Relaxed structures from a DFT study of an adlayer of IrCp on Si-terminated IrSi(011) (axes b < a < c)

They can include metastable forms and reference structures, such as a clean host or a free molecule. Learned potentials proposed many of the starting structures, and made any amorphous part.

A slab (C15H15Ir51Si48), relaxed in rev-vdW-DF2 with the first 48 atoms held:
129
Lattice="13.176 0 0 -5.5698 11.9409 0 0 0 27.5" pbc="T T F"
Si 6.923 2.416 6
Si -0.296 2.818 6
Si 2.237 5.401 6
Si 8.194 5.803 6
Si -2.449 8.386 6
Si 3.507 8.788 6
Si 6.04 11.371 6
Si -1.179 11.774 6
Ir 0.398 0.6 6.788
Ir 4.62 2.107 6.788
Ir 8.888 3.585 6.788
Ir -0.066 5.092 6.788
Ir 4.201 6.571 6.788
Ir 8.423 8.078 6.788
Ir -0.485 9.556 6.788
Ir 3.737 11.063 6.788
Ir 6.696 0.194 7.05
Ir 10.963 1.672 7.05
Ir 2.009 3.179 7.05
Ir 6.277 4.657 7.05
Ir -2.677 6.164 7.05
Ir 1.59 7.643 7.05
Ir 5.812 9.15 7.05
Ir -3.096 10.628 7.05
Si 2.703 0.961 7.837
Si 8.66 1.364 7.837
Si 11.193 3.947 7.837
Si 3.973 4.349 7.837
Si 6.506 6.932 7.837
Si -0.713 7.334 7.837
Si 1.82 9.917 7.837
Si 7.777 10.319 7.837
Si 12.434 0.724 8.916
Si 5.215 1.126 8.916
Si 7.747 3.709 8.916
Si 0.528 4.111 8.916
Si 3.061 6.694 8.916
Si 9.018 7.096 8.916
Si -1.625 9.68 8.916
Si 4.331 10.082 8.916
Ir 10.131 0.415 9.704
Ir 1.222 1.894 9.704
Ir 5.444 3.401 9.704
Ir 9.712 4.879 9.704
Ir 0.758 6.386 9.704
Ir 5.025 7.864 9.704
Ir -3.929 9.371 9.704
Ir 0.339 10.849 9.704
Ir 7.516 1.504 9.899
Ir -1.378 2.96 9.929
Ir 2.832 4.485 9.914
Ir 7.112 5.946 9.931
Ir -1.858 7.477 9.901
Ir 2.425 8.933 9.933
Ir 6.626 10.46 9.895
Ir -2.269 11.914 9.916
Si 7.329 8.24 10.644
Si 3.5 2.261 10.701
Si 9.512 2.618 10.719
Si -1.163 5.255 10.653
Si 4.811 5.615 10.727
Si 0.132 8.596 10.717
Si 2.639 11.226 10.654
Si -4.552 11.58 10.702
Si 6.055 2.384 11.847
Si 0.015 2.008 11.863
Si 8.524 4.977 11.88
Si 1.338 5.367 11.898
Si 3.82 7.952 11.878
Si -3.354 8.358 11.865
Si -0.857 10.972 11.884
Si 5.128 11.334 11.868
Ir 6.762 0.157 12.385
Ir -2.611 6.131 12.379
Ir 5.872 9.111 12.361
Ir 2.069 3.15 12.52
Ir 10.878 1.704 12.57
Ir 6.205 4.704 12.552
Ir 1.5 7.686 12.565
Ir -3.169 10.684 12.568
Ir 4.104 1.234 12.735
Ir 8.292 2.746 12.726
Ir -0.634 4.176 12.682
Ir 7.852 7.163 12.674
Ir -1.099 8.729 12.72
Ir 3.16 10.143 12.685
Ir 7.393 11.698 12.702
Ir 3.601 5.736 12.759
Si 1.757 0.93 13.39
Si 4.336 3.498 13.404
Si 9.02 0.509 13.506
Si 10.246 3.875 13.524
Si -0.366 6.5 13.475
Si 5.568 6.87 13.518
Si 8.129 9.477 13.476
Si 0.866 9.849 13.515
Ir -1.856 5.39 14.931
Ir 6.601 8.422 14.925
Ir 1.912 11.39 14.944
H 5.438 1.264 16.025
H 5.729 10.984 15.999
H 3.989 8.91 16.076
H -3.037 7.757 16.194
C 5.957 9.978 16.346
C 6.201 0.571 16.373
C 5.032 8.87 16.385
H 8.847 5.393 16.475
C -2.576 6.811 16.471
H -0.488 10.567 16.501
H 8.018 1.882 16.565
C 9.915 5.551 16.613
C 0.446 11.11 16.62
C 7.571 0.894 16.654
C -1.184 6.588 16.739
H -0.401 7.342 16.705
C 7.229 9.506 16.814
C 10.899 4.549 16.942
C 5.746 7.721 16.879
H 8.134 10.102 16.9
C -0.993 5.189 16.999
H 5.33 6.728 17.031
C 1.714 10.554 17.011
C 2.676 11.622 17.035
H 10.707 3.494 17.122
C 7.106 8.109 17.12
H -0.047 4.703 17.217
H 1.903 9.52 17.285
H 3.717 11.533 17.332
H 7.893 7.471 17.509

A slab (C15H15Ir51Si48), relaxed in rev-vdW-DF2 with the first 48 atoms held:
129
Lattice="13.176 0 0 -5.5698 11.9409 0 0 0 27.5" pbc="T T F"
Si 6.923 2.416 6
Si -0.296 2.818 6
Si 2.237 5.401 6
Si 8.194 5.803 6
Si -2.449 8.386 6
Si 3.507 8.788 6
Si 6.04 11.371 6
Si -1.179 11.774 6
Ir 0.398 0.6 6.788
Ir 4.62 2.107 6.788
Ir 8.888 3.585 6.788
Ir -0.066 5.092 6.788
Ir 4.201 6.571 6.788
Ir 8.423 8.078 6.788
Ir -0.485 9.556 6.788
Ir 3.737 11.063 6.788
Ir 6.696 0.194 7.05
Ir 10.963 1.672 7.05
Ir 2.009 3.179 7.05
Ir 6.277 4.657 7.05
Ir -2.677 6.164 7.05
Ir 1.59 7.643 7.05
Ir 5.812 9.15 7.05
Ir -3.096 10.628 7.05
Si 2.703 0.961 7.837
Si 8.66 1.364 7.837
Si 11.193 3.947 7.837
Si 3.973 4.349 7.837
Si 6.506 6.932 7.837
Si -0.713 7.334 7.837
Si 1.82 9.917 7.837
Si 7.777 10.319 7.837
Si 12.434 0.724 8.916
Si 5.215 1.126 8.916
Si 7.747 3.709 8.916
Si 0.528 4.111 8.916
Si 3.061 6.694 8.916
Si 9.018 7.096 8.916
Si -1.625 9.68 8.916
Si 4.331 10.082 8.916
Ir 10.131 0.415 9.704
Ir 1.222 1.894 9.704
Ir 5.444 3.401 9.704
Ir 9.712 4.879 9.704
Ir 0.758 6.386 9.704
Ir 5.025 7.864 9.704
Ir -3.929 9.371 9.704
Ir 0.339 10.849 9.704
Ir 7.516 1.504 9.898
Ir -1.378 2.96 9.928
Ir 2.832 4.485 9.914
Ir 7.113 5.947 9.931
Ir -1.857 7.478 9.902
Ir 2.424 8.932 9.932
Ir 6.626 10.459 9.895
Ir -2.269 11.914 9.917
Si 7.329 8.24 10.645
Si 3.5 2.261 10.7
Si 9.512 2.618 10.717
Si -1.163 5.255 10.653
Si 4.811 5.615 10.726
Si 0.133 8.596 10.719
Si 2.639 11.224 10.653
Si -4.551 11.579 10.703
Si 6.055 2.384 11.847
Si 0.016 2.008 11.863
Si 8.525 4.977 11.88
Si 1.339 5.368 11.898
Si 3.82 7.954 11.879
Si -3.353 8.359 11.866
Si -0.856 10.968 11.886
Si 5.132 11.333 11.866
Ir 6.761 0.157 12.381
Ir -2.61 6.131 12.378
Ir 5.873 9.11 12.364
Ir 2.07 3.151 12.518
Ir 10.879 1.704 12.566
Ir 6.205 4.702 12.551
Ir 1.501 7.688 12.567
Ir -3.168 10.683 12.571
Ir 4.104 1.233 12.732
Ir 8.293 2.747 12.725
Ir -0.633 4.177 12.683
Ir 7.853 7.163 12.673
Ir -1.098 8.729 12.723
Ir 3.159 10.146 12.688
Ir 7.394 11.698 12.704
Ir 3.601 5.736 12.758
Si 1.759 0.931 13.39
Si 4.335 3.496 13.405
Si 9.018 0.508 13.49
Si 10.247 3.875 13.525
Si -0.365 6.499 13.474
Si 5.569 6.868 13.514
Si 8.129 9.477 13.481
Si 0.865 9.846 13.536
Ir -1.858 5.395 14.93
Ir 6.602 8.41 14.926
Ir 1.894 11.405 14.941
H 6.387 1.992 15.96
H 5.537 10.899 16.014
H 3.972 8.689 16.117
H -2.982 7.802 16.158
H -0.708 11.706 16.228
C 6.729 1.027 16.327
C -2.549 6.848 16.45
C 5.02 8.735 16.407
C 5.852 9.914 16.354
H 8.839 5.473 16.458
C 0.352 11.781 16.459
C 9.909 5.607 16.601
C -1.165 6.593 16.729
H -0.363 7.326 16.689
C 8.059 0.705 16.753
H 8.904 1.389 16.766
C 7.163 9.549 16.808
C 10.866 4.585 16.949
C 5.834 7.647 16.886
H 8.018 10.217 16.88
C -1.011 5.193 17.006
H 5.501 6.624 17.044
C 1.201 10.727 16.955
H 10.648 3.539 17.144
C 7.159 8.147 17.112
C 2.523 11.259 17.119
H -0.078 4.686 17.235
H 0.894 9.71 17.183
H 8.001 7.575 17.492
H 3.385 10.719 17.497

A slab (C15H15Ir51Si48), relaxed in rev-vdW-DF2 with the first 48 atoms held:
129
Lattice="13.176 0 0 -5.5698 11.9409 0 0 0 27.5" pbc="T T F"
Si 6.923 2.416 6
Si -0.296 2.818 6
Si 2.237 5.401 6
Si 8.194 5.803 6
Si -2.449 8.386 6
Si 3.507 8.788 6
Si 6.04 11.371 6
Si -1.179 11.774 6
Ir 0.398 0.6 6.788
Ir 4.62 2.107 6.788
Ir 8.888 3.585 6.788
Ir -0.066 5.092 6.788
Ir 4.201 6.571 6.788
Ir 8.423 8.078 6.788
Ir -0.485 9.556 6.788
Ir 3.737 11.063 6.788
Ir 6.696 0.194 7.05
Ir 10.963 1.672 7.05
Ir 2.009 3.179 7.05
Ir 6.277 4.657 7.05
Ir -2.677 6.164 7.05
Ir 1.59 7.643 7.05
Ir 5.812 9.15 7.05
Ir -3.096 10.628 7.05
Si 2.703 0.961 7.837
Si 8.66 1.364 7.837
Si 11.193 3.947 7.837
Si 3.973 4.349 7.837
Si 6.506 6.932 7.837
Si -0.713 7.334 7.837
Si 1.82 9.917 7.837
Si 7.777 10.319 7.837
Si 12.434 0.724 8.916
Si 5.215 1.126 8.916
Si 7.747 3.709 8.916
Si 0.528 4.111 8.916
Si 3.061 6.694 8.916
Si 9.018 7.096 8.916
Si -1.625 9.68 8.916
Si 4.331 10.082 8.916
Ir 10.131 0.415 9.704
Ir 1.222 1.894 9.704
Ir 5.444 3.401 9.704
Ir 9.712 4.879 9.704
Ir 0.758 6.386 9.704
Ir 5.025 7.864 9.704
Ir -3.929 9.371 9.704
Ir 0.339 10.849 9.704
Ir 7.518 1.5 9.914
Ir -1.377 2.961 9.931
Ir 2.829 4.492 9.902
Ir 7.111 5.947 9.933
Ir -1.864 7.474 9.895
Ir 2.418 8.929 9.916
Ir 6.633 10.46 9.898
Ir -2.261 11.916 9.928
Si -1.161 5.255 10.645
Si 3.523 2.27 10.653
Si 9.498 2.63 10.726
Si 4.819 5.611 10.719
Si 7.325 8.24 10.653
Si 0.135 8.595 10.702
Si 2.617 11.217 10.7
Si -4.548 11.574 10.718
Si 5.172 11.34 11.847
Si 0.035 1.992 11.88
Si 6.025 2.382 11.897
Si 8.507 4.968 11.878
Si 1.334 5.372 11.866
Si 3.83 7.984 11.886
Si -3.359 8.347 11.867
Si -0.868 10.962 11.863
Ir 2.077 3.146 12.382
Ir -2.617 6.125 12.362
Ir 5.878 9.113 12.383
Ir 6.756 0.165 12.518
Ir 10.891 1.718 12.551
Ir 6.187 4.702 12.566
Ir 1.518 7.698 12.57
Ir -3.181 10.659 12.567
Ir 4.054 1.19 12.68
Ir -0.637 4.178 12.674
Ir 3.589 5.743 12.723
Ir 7.846 7.159 12.686
Ir -1.096 8.712 12.703
Ir 3.221 10.189 12.734
Ir 7.409 11.702 12.724
Ir 8.287 2.751 12.758
Si 9.022 0.512 13.404
Si 0.875 9.886 13.39
Si 1.757 0.89 13.52
Si 4.321 3.514 13.477
Si 10.254 3.884 13.517
Si -0.36 6.491 13.477
Si 5.553 6.862 13.528
Si 8.135 9.465 13.497
Ir 2.84 2.393 14.933
Ir -1.886 5.433 14.925
Ir 6.589 8.41 14.943
H -2.713 8.005 16.018
H 4.917 10.586 15.994
H 8.682 5.962 16.073
H 1.67 4.746 16.233
C 9.724 5.9 16.384
C -2.506 6.991 16.355
H 4.058 8.054 16.407
C 5.525 9.759 16.354
H 0.373 2.38 16.49
C 2.129 3.795 16.495
C 1.442 2.535 16.623
C 5.074 8.411 16.563
H 7.546 10.703 16.627
H 4.306 4.319 16.725
C 6.918 9.818 16.686
C 3.522 3.566 16.753
C -1.244 6.491 16.823
C 2.425 1.527 16.936
C 10.414 4.735 16.872
H -0.328 7.069 16.916
C 3.711 2.164 16.994
H 9.979 3.75 17.015
C 6.204 7.627 16.994
H 2.233 0.471 17.104
C -1.396 5.095 17.12
C 7.345 8.498 17.062
H 4.658 1.672 17.201
H 6.191 6.572 17.257
H 8.342 8.216 17.386
H -0.622 4.438 17.506

A slab (C15H15Ir51Si48), relaxed in rev-vdW-DF2 with the first 48 atoms held:
129
Lattice="13.176 0 0 -5.5698 11.9409 0 0 0 27.5" pbc="T T F"
Si 6.923 2.416 6
Si -0.296 2.818 6
Si 2.237 5.401 6
Si 8.194 5.803 6
Si -2.449 8.386 6
Si 3.507 8.788 6
Si 6.04 11.371 6
Si -1.179 11.774 6
Ir 0.398 0.6 6.788
Ir 4.62 2.107 6.788
Ir 8.888 3.585 6.788
Ir -0.066 5.092 6.788
Ir 4.201 6.571 6.788
Ir 8.423 8.078 6.788
Ir -0.485 9.556 6.788
Ir 3.737 11.063 6.788
Ir 6.696 0.194 7.05
Ir 10.963 1.672 7.05
Ir 2.009 3.179 7.05
Ir 6.277 4.657 7.05
Ir -2.677 6.164 7.05
Ir 1.59 7.643 7.05
Ir 5.812 9.15 7.05
Ir -3.096 10.628 7.05
Si 2.703 0.961 7.837
Si 8.66 1.364 7.837
Si 11.193 3.947 7.837
Si 3.973 4.349 7.837
Si 6.506 6.932 7.837
Si -0.713 7.334 7.837
Si 1.82 9.917 7.837
Si 7.777 10.319 7.837
Si 12.434 0.724 8.916
Si 5.215 1.126 8.916
Si 7.747 3.709 8.916
Si 0.528 4.111 8.916
Si 3.061 6.694 8.916
Si 9.018 7.096 8.916
Si -1.625 9.68 8.916
Si 4.331 10.082 8.916
Ir 10.131 0.415 9.704
Ir 1.222 1.894 9.704
Ir 5.444 3.401 9.704
Ir 9.712 4.879 9.704
Ir 0.758 6.386 9.704
Ir 5.025 7.864 9.704
Ir -3.929 9.371 9.704
Ir 0.339 10.849 9.704
Ir 7.516 1.504 9.898
Ir -1.378 2.961 9.928
Ir 2.832 4.486 9.914
Ir 7.112 5.946 9.931
Ir -1.857 7.478 9.901
Ir 2.424 8.932 9.932
Ir 6.626 10.46 9.895
Ir -2.269 11.914 9.917
Si 7.329 8.24 10.644
Si 3.5 2.262 10.7
Si 9.511 2.619 10.717
Si -1.163 5.255 10.653
Si 4.812 5.615 10.727
Si 0.133 8.596 10.72
Si 2.639 11.224 10.653
Si -4.552 11.58 10.703
Si 6.055 2.385 11.846
Si 0.015 2.009 11.863
Si 8.524 4.979 11.88
Si 1.338 5.369 11.898
Si 3.82 7.954 11.879
Si -3.353 8.359 11.865
Si -0.857 10.968 11.886
Si 5.131 11.333 11.866
Ir 6.76 0.157 12.38
Ir -2.611 6.132 12.377
Ir 5.872 9.111 12.361
Ir 2.069 3.151 12.518
Ir 10.878 1.704 12.566
Ir 6.205 4.703 12.553
Ir 1.501 7.688 12.568
Ir -3.169 10.683 12.571
Ir 4.104 1.233 12.732
Ir 8.292 2.747 12.724
Ir -0.633 4.178 12.685
Ir 7.852 7.165 12.674
Ir -1.098 8.729 12.723
Ir 3.158 10.146 12.689
Ir 7.394 11.698 12.703
Ir 3.601 5.736 12.758
Si 1.758 0.931 13.389
Si 4.335 3.496 13.406
Si 9.017 0.509 13.49
Si 10.246 3.875 13.523
Si -0.365 6.499 13.477
Si 5.568 6.868 13.516
Si 8.128 9.477 13.479
Si 0.864 9.847 13.535
Ir -1.864 5.396 14.93
Ir 6.595 8.417 14.925
Ir 1.891 11.408 14.94
H 6.475 2.027 15.97
H 5.513 10.912 15.983
H 3.965 8.694 16.114
H -2.982 7.807 16.157
H -0.715 11.803 16.188
C 6.771 1.044 16.332
C 5.836 9.934 16.336
H 8.815 5.489 16.427
C -2.56 6.848 16.449
C 5.013 8.75 16.403
C 0.343 11.832 16.438
C 9.884 5.612 16.584
C -1.182 6.578 16.744
H -0.373 7.304 16.718
C 8.081 0.661 16.775
H 8.955 1.306 16.809
C 7.149 9.584 16.793
C 10.828 4.581 16.94
C 5.834 7.673 16.894
H 8 10.259 16.857
C 1.139 10.739 16.939
C -1.044 5.176 17.017
H 10.596 3.535 17.125
H 5.509 6.651 17.067
C 7.156 8.185 17.114
H 0.784 9.734 17.149
C 2.479 11.212 17.129
H -0.119 4.659 17.256
H 8.002 7.624 17.5
H 3.311 10.632 17.515

A slab (C20H20Ir52Si48), relaxed in rev-vdW-DF2 with the first 48 atoms held:
140
Lattice="13.176 0 0 -5.5698 11.9409 0 0 0 27.5" pbc="T T F"
Si 6.923 2.416 6
Si -0.296 2.818 6
Si 2.237 5.401 6
Si 8.194 5.803 6
Si -2.449 8.386 6
Si 3.507 8.788 6
Si 6.04 11.371 6
Si -1.179 11.774 6
Ir 0.398 0.6 6.788
Ir 4.62 2.107 6.788
Ir 8.888 3.585 6.788
Ir -0.066 5.092 6.788
Ir 4.201 6.571 6.788
Ir 8.423 8.078 6.788
Ir -0.485 9.556 6.788
Ir 3.737 11.063 6.788
Ir 6.696 0.194 7.05
Ir 10.963 1.672 7.05
Ir 2.009 3.179 7.05
Ir 6.277 4.657 7.05
Ir -2.677 6.164 7.05
Ir 1.59 7.643 7.05
Ir 5.812 9.15 7.05
Ir -3.096 10.628 7.05
Si 2.703 0.961 7.837
Si 8.66 1.364 7.837
Si 11.193 3.947 7.837
Si 3.973 4.349 7.837
Si 6.506 6.932 7.837
Si -0.713 7.334 7.837
Si 1.82 9.917 7.837
Si 7.777 10.319 7.837
Si 12.434 0.724 8.916
Si 5.215 1.126 8.916
Si 7.747 3.709 8.916
Si 0.528 4.111 8.916
Si 3.061 6.694 8.916
Si 9.018 7.096 8.916
Si -1.625 9.68 8.916
Si 4.331 10.082 8.916
Ir 10.131 0.415 9.704
Ir 1.222 1.894 9.704
Ir 5.444 3.401 9.704
Ir 9.712 4.879 9.704
Ir 0.758 6.386 9.704
Ir 5.025 7.864 9.704
Ir -3.929 9.371 9.704
Ir 0.339 10.849 9.704
Ir 7.512 1.504 9.898
Ir 11.795 2.956 9.935
Ir 2.825 4.487 9.898
Ir 7.109 5.941 9.934
Ir -1.861 7.474 9.899
Ir 2.422 8.926 9.935
Ir 6.628 10.458 9.898
Ir -2.264 11.911 9.934
Si 3.521 2.267 10.644
Si -1.167 5.253 10.643
Si 7.324 8.237 10.644
Si 2.637 11.223 10.643
Si 9.506 2.616 10.717
Si 4.819 5.602 10.713
Si 0.133 8.587 10.717
Si -4.554 11.572 10.714
Si 0.005 1.974 11.877
Si 6.002 2.362 11.868
Si 8.498 4.956 11.878
Si 1.316 5.348 11.865
Si 3.808 7.945 11.876
Si -3.372 8.333 11.869
Si -0.876 10.927 11.878
Si 5.119 11.319 11.865
Ir 6.739 0.141 12.36
Ir 2.054 3.125 12.361
Ir -2.634 6.111 12.361
Ir 5.857 9.096 12.361
Ir 10.865 1.69 12.571
Ir 6.178 4.673 12.565
Ir 1.492 7.66 12.57
Ir -3.196 10.643 12.567
Ir 4.025 1.171 12.673
Ir 8.265 2.726 12.716
Ir -0.664 4.159 12.671
Ir 3.578 5.71 12.712
Ir 7.828 7.142 12.674
Ir -1.108 8.696 12.716
Ir 3.139 10.13 12.672
Ir 7.381 11.681 12.714
Si 8.999 0.492 13.481
Si 1.736 0.867 13.504
Si 4.311 3.48 13.49
Si 10.225 3.854 13.523
Si -0.373 6.463 13.48
Si 5.538 6.836 13.502
Si 8.113 9.45 13.493
Si 0.852 9.824 13.523
Ir 2.768 2.422 14.923
Ir -1.919 5.414 14.926
Ir 6.567 8.391 14.923
Ir 1.878 11.386 14.924
H 5.82 1.674 15.884
H 9.548 7.576 15.895
H 3.955 9.128 15.947
H 0.169 3.194 15.954
H 2.172 5.008 16.131
H 5.934 10.969 16.126
C 6.41 0.853 16.287
C 1.174 2.991 16.323
C -2.998 6.783 16.296
C 4.962 8.939 16.318
H -0.665 11.12 16.344
C 2.242 3.958 16.411
H 8.746 5.049 16.397
C 6.018 9.92 16.408
H -0.996 7.774 16.533
C 0.354 11.459 16.522
C 7.797 0.887 16.643
H 8.448 1.755 16.569
C 9.752 5.432 16.551
C -1.607 6.879 16.626
H 1.126 0.8 16.84
C 1.688 1.729 16.783
H 4.941 6.748 16.84
C 5.491 7.685 16.781
C 3.409 3.278 16.907
C 7.192 9.256 16.908
C 10.899 4.683 17.002
C -1.153 5.579 17.039
C 1.46 10.66 16.99
C 3.07 1.9 17.119
H 4.382 3.728 17.089
C 6.87 7.874 17.121
H 8.159 9.718 17.091
C 2.619 11.507 17.053
H 10.909 3.637 17.298
H 1.422 9.612 17.276
H -0.148 5.326 17.364
H 3.607 11.211 17.395
H 3.735 1.132 17.504
H 7.543 7.114 17.508

A slab (C20H20Ir52Si48), relaxed in rev-vdW-DF2 with the first 48 atoms held:
140
Lattice="13.176 0 0 -5.5698 11.9409 0 0 0 27.5" pbc="T T F"
Si 6.923 2.416 6
Si -0.296 2.818 6
Si 2.237 5.401 6
Si 8.194 5.803 6
Si -2.449 8.386 6
Si 3.507 8.788 6
Si 6.04 11.371 6
Si -1.179 11.774 6
Ir 0.398 0.6 6.788
Ir 4.62 2.107 6.788
Ir 8.888 3.585 6.788
Ir -0.066 5.092 6.788
Ir 4.201 6.571 6.788
Ir 8.423 8.078 6.788
Ir -0.485 9.556 6.788
Ir 3.737 11.063 6.788
Ir 6.696 0.194 7.05
Ir 10.963 1.672 7.05
Ir 2.009 3.179 7.05
Ir 6.277 4.657 7.05
Ir -2.677 6.164 7.05
Ir 1.59 7.643 7.05
Ir 5.812 9.15 7.05
Ir -3.096 10.628 7.05
Si 2.703 0.961 7.837
Si 8.66 1.364 7.837
Si 11.193 3.947 7.837
Si 3.973 4.349 7.837
Si 6.506 6.932 7.837
Si -0.713 7.334 7.837
Si 1.82 9.917 7.837
Si 7.777 10.319 7.837
Si 12.434 0.724 8.916
Si 5.215 1.126 8.916
Si 7.747 3.709 8.916
Si 0.528 4.111 8.916
Si 3.061 6.694 8.916
Si 9.018 7.096 8.916
Si -1.625 9.68 8.916
Si 4.331 10.082 8.916
Ir 10.131 0.415 9.704
Ir 1.222 1.894 9.704
Ir 5.444 3.401 9.704
Ir 9.712 4.879 9.704
Ir 0.758 6.386 9.704
Ir 5.025 7.864 9.704
Ir -3.929 9.371 9.704
Ir 0.339 10.849 9.704
Ir 7.512 1.504 9.898
Ir 11.795 2.956 9.935
Ir 2.825 4.488 9.898
Ir 7.108 5.941 9.934
Ir -1.861 7.474 9.898
Ir 2.422 8.926 9.935
Ir 6.628 10.459 9.898
Ir -2.265 11.911 9.934
Si 3.521 2.266 10.644
Si -1.166 5.253 10.643
Si 7.324 8.237 10.644
Si 2.638 11.223 10.643
Si 9.506 2.616 10.717
Si 4.819 5.602 10.715
Si 0.133 8.587 10.717
Si -4.554 11.572 10.716
Si 0.006 1.976 11.878
Si 6.002 2.365 11.867
Si 8.497 4.959 11.879
Si 1.316 5.351 11.865
Si 3.809 7.947 11.878
Si -3.371 8.335 11.867
Si -0.876 10.929 11.879
Si 5.119 11.321 11.865
Ir 6.738 0.143 12.358
Ir 2.053 3.128 12.357
Ir -2.634 6.114 12.358
Ir 5.856 9.099 12.358
Ir 10.865 1.691 12.572
Ir 6.178 4.675 12.57
Ir 1.492 7.662 12.572
Ir -3.195 10.646 12.57
Ir 4.023 1.175 12.675
Ir 8.266 2.728 12.716
Ir -0.664 4.162 12.675
Ir 3.579 5.713 12.715
Ir 7.826 7.145 12.675
Ir -1.107 8.698 12.716
Ir 3.139 10.133 12.675
Ir 7.382 11.684 12.715
Si 8.998 0.494 13.482
Si 1.734 0.868 13.515
Si 4.309 3.48 13.484
Si 10.224 3.855 13.524
Si -0.375 6.465 13.482
Si 5.537 6.839 13.514
Si 8.112 9.451 13.485
Si 0.851 9.825 13.524
Ir 2.752 2.435 14.921
Ir -1.937 5.424 14.923
Ir 6.556 8.405 14.921
Ir 1.866 11.394 14.923
H 5.977 1.807 15.858
H -3.404 7.771 15.859
H 0.126 3.025 15.998
H 1.945 5.029 15.98
H 3.93 8.997 15.996
H 5.753 10.998 15.986
H -0.73 11.331 16.247
C 6.481 0.933 16.267
C 1.158 2.942 16.337
C 2.126 4.013 16.327
H 8.645 5.35 16.25
C -2.896 6.899 16.268
C 4.961 8.912 16.336
C 5.931 9.981 16.33
C 9.68 5.604 16.467
C 0.306 11.581 16.465
H 8.575 1.658 16.634
H -0.804 7.633 16.632
C 7.852 0.847 16.674
C -1.524 6.819 16.672
C 3.366 3.488 16.832
C 5.611 7.735 16.85
C 7.169 9.452 16.835
C 1.812 1.768 16.852
H 4.295 4.042 16.946
H 1.35 0.793 16.992
C 10.703 4.718 16.968
H 5.148 6.761 16.988
H 8.099 10.004 16.951
C 1.325 10.691 16.968
C 3.177 2.099 17.137
C -1.253 5.469 17.081
C 6.977 8.063 17.137
C 2.547 11.437 17.082
H 10.573 3.674 17.241
H 1.19 9.647 17.24
H 3.926 1.428 17.547
H -0.305 5.092 17.452
H 7.724 7.389 17.546
H 3.494 11.056 17.454

A slab (C20H20Ir52Si48), relaxed in rev-vdW-DF2 with the first 48 atoms held:
140
Lattice="13.176 0 0 -5.5698 11.9409 0 0 0 27.5" pbc="T T F"
Si 6.923 2.416 6
Si -0.296 2.818 6
Si 2.237 5.401 6
Si 8.194 5.803 6
Si -2.449 8.386 6
Si 3.507 8.788 6
Si 6.04 11.371 6
Si -1.179 11.774 6
Ir 0.398 0.6 6.788
Ir 4.62 2.107 6.788
Ir 8.888 3.585 6.788
Ir -0.066 5.092 6.788
Ir 4.201 6.571 6.788
Ir 8.423 8.078 6.788
Ir -0.485 9.556 6.788
Ir 3.737 11.063 6.788
Ir 6.696 0.194 7.05
Ir 10.963 1.672 7.05
Ir 2.009 3.179 7.05
Ir 6.277 4.657 7.05
Ir -2.677 6.164 7.05
Ir 1.59 7.643 7.05
Ir 5.812 9.15 7.05
Ir -3.096 10.628 7.05
Si 2.703 0.961 7.837
Si 8.66 1.364 7.837
Si 11.193 3.947 7.837
Si 3.973 4.349 7.837
Si 6.506 6.932 7.837
Si -0.713 7.334 7.837
Si 1.82 9.917 7.837
Si 7.777 10.319 7.837
Si 12.434 0.724 8.916
Si 5.215 1.126 8.916
Si 7.747 3.709 8.916
Si 0.528 4.111 8.916
Si 3.061 6.694 8.916
Si 9.018 7.096 8.916
Si -1.625 9.68 8.916
Si 4.331 10.082 8.916
Ir 10.131 0.415 9.704
Ir 1.222 1.894 9.704
Ir 5.444 3.401 9.704
Ir 9.712 4.879 9.704
Ir 0.758 6.386 9.704
Ir 5.025 7.864 9.704
Ir -3.929 9.371 9.704
Ir 0.339 10.849 9.704
Ir 7.511 1.503 9.898
Ir 11.795 2.956 9.934
Ir 2.826 4.489 9.899
Ir 7.108 5.941 9.935
Ir -1.861 7.473 9.898
Ir 2.422 8.925 9.934
Ir 6.629 10.459 9.898
Ir -2.264 11.912 9.935
Si 3.52 2.268 10.643
Si -1.165 5.252 10.644
Si 7.324 8.237 10.643
Si 2.637 11.222 10.643
Si 9.505 2.617 10.713
Si 4.82 5.601 10.719
Si 0.133 8.586 10.715
Si -4.554 11.572 10.714
Si 0.009 1.972 11.878
Si 6.003 2.365 11.866
Si 8.496 4.961 11.877
Si 1.317 5.349 11.868
Si 3.812 7.941 11.879
Si -3.369 8.332 11.864
Si -0.876 10.929 11.877
Si 5.12 11.317 11.866
Ir 6.741 0.142 12.36
Ir 2.055 3.127 12.362
Ir -2.631 6.111 12.362
Ir 5.856 9.097 12.358
Ir 10.865 1.687 12.564
Ir 6.18 4.676 12.573
Ir 1.492 7.659 12.568
Ir -3.193 10.644 12.566
Ir 4.025 1.173 12.672
Ir 8.266 2.726 12.713
Ir -0.66 4.157 12.673
Ir 3.58 5.712 12.718
Ir 7.826 7.146 12.675
Ir -1.107 8.696 12.715
Ir 3.141 10.127 12.672
Ir 7.383 11.681 12.714
Si 8.997 0.494 13.483
Si 1.736 0.867 13.518
Si 4.313 3.478 13.484
Si 10.226 3.852 13.503
Si -0.375 6.465 13.492
Si 5.538 6.839 13.529
Si 8.117 9.448 13.476
Si 0.853 9.823 13.512
Ir 2.766 2.422 14.925
Ir -1.919 5.405 14.923
Ir 6.558 8.409 14.923
Ir 1.882 11.381 14.922
H 1.181 4.67 15.912
H 5.172 10.809 15.851
H 4.826 0.005 16.013
H 6.637 2.017 16.011
H 8.642 6.107 15.961
H -2.584 7.981 16.118
C 6.823 0.999 16.347
H 0.201 2.186 16.309
C 1.745 3.825 16.304
C 9.654 5.936 16.325
H 3.97 8.423 16.25
C 5.652 9.923 16.262
C 0.289 11.864 16.349
C -2.482 6.935 16.403
C 1.225 2.497 16.506
C 5.013 8.646 16.467
H 3.801 4.673 16.629
H 7.767 10.593 16.62
C 3.129 3.819 16.677
C 7.021 9.802 16.666
C 8.066 0.473 16.842
C 10.207 4.693 16.79
C 0.95 10.687 16.848
H 9.673 3.748 16.857
C -1.294 6.293 16.9
H 8.993 1.03 16.96
C 2.307 1.665 16.971
C 6.008 7.733 16.974
H 0.494 9.708 16.977
C 3.485 2.483 17.066
C -1.591 4.907 17.122
H -0.334 6.771 17.075
C 7.251 8.447 17.081
C 2.314 11.021 17.132
H 2.241 0.612 17.236
H 5.846 6.695 17.253
H 4.46 2.156 17.414
H -0.903 4.161 17.509
H 8.188 8.044 17.454
H 3.068 10.351 17.534
